Relaxed structures: Zn0.3125Cd0.6875Se/Zn0.1875Cd0.3125Mg0.5Se on Zn0.375Cd0.625Se(001)

Each layer is strained to the substrate's lattice, and an alloy is one quasirandom cell.

Bulk Zn0.1875Cd0.3125Mg0.5Se, strained in its (001) plane (5 Cd, 8 Mg, 16 Se and 3 Zn atoms), relaxed in r2SCAN+rVV10:
32
Lattice="8.4004 0 0 0 8.4004 0 0 0 11.849" pbc="T T T"
Mg 4.229 4.216 0.716
Cd 8.372 4.21 0.732
Cd 4.228 8.39 0.739
Zn 8.368 8.386 0.737
Se 1.986 0.049 2.155
Se 6.414 0.014 2.234
Se 2.149 4.159 2.22
Se 6.246 4.205 2.295
Mg 2.067 2.093 3.741
Mg 6.326 2.097 3.737
Cd 2.061 6.328 3.732
Mg 6.303 6.33 3.708
Se 4.21 2.089 5.184
Se 4.251 6.295 5.216
Se 8.383 2.045 5.269
Se 8.323 6.348 5.282
Mg 4.265 4.189 6.682
Mg 8.374 4.201 6.696
Mg 4.229 8.393 6.656
Zn 8.348 8.389 6.664
Se 2.031 8.386 7.974
Se 2.113 4.19 8.062
Se 6.353 8.351 8.141
Se 6.328 4.26 8.232
Cd 2.077 2.053 9.603
Mg 6.339 2.08 9.611
Cd 2.077 6.321 9.611
Zn 6.333 6.337 9.591
Se 4.319 6.268 11.021
Se 4.259 2.145 11.075
Se 8.293 6.41 11.105
Se 8.357 1.982 11.16

A superlattice of the two layers (23 Cd, 12 Mg, 48 Se and 13 Zn atoms), relaxed in r2SCAN:
96
Lattice="8.4004 0 0 0 8.4004 0 0 0 35.7937" pbc="T T T"
Zn 4.227 0.048 0.714
Zn 8.374 0.043 0.711
Cd 4.236 4.169 0.664
Zn 8.368 4.161 0.731
Se 2.103 0.008 1.984
Se 6.298 0.109 2.114
Se 2.005 4.201 2.069
Se 6.395 4.093 2.201
Cd 2.094 2.078 3.622
Zn 6.321 2.077 3.617
Cd 2.087 6.331 3.612
Cd 6.314 6.326 3.643
Se 4.312 2.098 5.064
Se 8.299 2.087 5.089
Se 0.021 6.296 5.235
Se 4.179 6.295 5.21
Cd 0.018 0.042 6.749
Cd 4.177 0.047 6.741
Cd 0.02 4.14 6.759
Cd 4.18 4.145 6.751
Se 6.302 0 8.292
Se 6.299 4.198 8.32
Se 2.091 0.114 8.383
Se 2.101 4.072 8.411
Zn 2.079 2.076 9.873
Cd 6.327 2.085 9.888
Cd 2.076 6.306 9.872
Cd 6.331 6.313 9.883
Se 4.091 2.005 11.296
Se 0.112 2.102 11.384
Se 4.209 6.403 11.434
Se 8.395 6.294 11.523
Zn 0.006 0.044 12.785
Zn 4.199 0.051 12.781
Zn 0.009 4.153 12.798
Cd 4.212 4.158 12.829
Se 2.105 0.015 14.099
Se 6.301 0.132 14.135
Se 1.979 4.195 14.235
Se 6.438 4.076 14.272
Zn 6.341 2.059 15.698
Cd 6.338 6.348 15.657
Cd 2.065 6.353 15.732
Cd 2.071 2.057 15.768
Se 4.335 2.154 17.134
Se 8.272 1.958 17.235
Se 4.221 6.242 17.242
Se 8.38 6.424 17.343
Cd 4.23 0.031 18.712
Mg 4.235 4.168 18.725
Cd 8.369 4.159 18.722
Zn 8.36 0.016 18.765
Se 6.397 0.015 20.24
Se 1.995 0.084 20.156
Se 2.15 4.113 20.222
Se 6.25 4.187 20.303
Cd 2.072 6.322 21.698
Mg 6.32 6.32 21.705
Mg 2.072 2.078 21.778
Mg 6.318 2.082 21.75
Se 4.213 2.091 23.21
Se 4.257 6.302 23.203
Se 8.375 2.049 23.281
Se 8.34 6.355 23.273
Mg 4.251 4.207 24.681
Mg 8.37 4.212 24.693
Mg 4.234 8.387 24.667
Zn 8.351 8.391 24.677
Se 2.037 8.398 25.99
Se 2.105 4.202 26.065
Se 6.318 4.26 26.226
Se 6.35 8.348 26.152
Cd 2.075 2.071 27.621
Mg 6.322 2.082 27.612
Cd 2.076 6.328 27.627
Zn 6.326 6.33 27.603
Se 4.316 6.267 29.046
Se 4.257 2.156 29.103
Se 8.286 6.406 29.115
Se 8.34 2.003 29.169
Mg 4.229 4.224 30.602
Cd 8.365 4.221 30.623
Cd 4.228 8.393 30.617
Zn 8.358 8.394 30.582
Se 1.965 0.029 32.01
Se 2.154 4.178 32.108
Se 6.428 8.398 32.102
Se 6.234 4.215 32.194
Mg 2.054 2.073 33.57
Mg 6.335 2.078 33.591
Cd 2.046 6.341 33.647
Mg 6.337 6.337 33.612
Se 4.194 1.967 34.978
Se 8.397 2.108 35.118
Se 4.264 6.44 35.091
Se 8.32 6.298 35.23
